Relaxed structures from a DFT study of these cases:
- solid WF6; molecular crystal, 4 formula units per primitive cell
- gaseous WF6; 4 formula units per primitive cell

They can include metastable forms, forms that only their symmetry keeps from distorting, and reference structures, such as a clean host or a free molecule. Many lattices were held, and may come from another functional.

The crystal (WF6), relaxed in rev-vdW-DF2 with the lattice free:
{"group": "Pnma", "cell": {"a": 9.494, "b": 8.676, "c": 5.045}, "sites": [["F", "4c", 0.0118, 0.75, 0.2125], ["F", "4c", 0.2403, 0.75, 0.6114], ["F", "8d", 0.0132, 0.5985, 0.7599], ["F", "8d", 0.2393, 0.5982, 0.0637], ["W", "4c", 0.1263, 0.75, 0.9126]]}
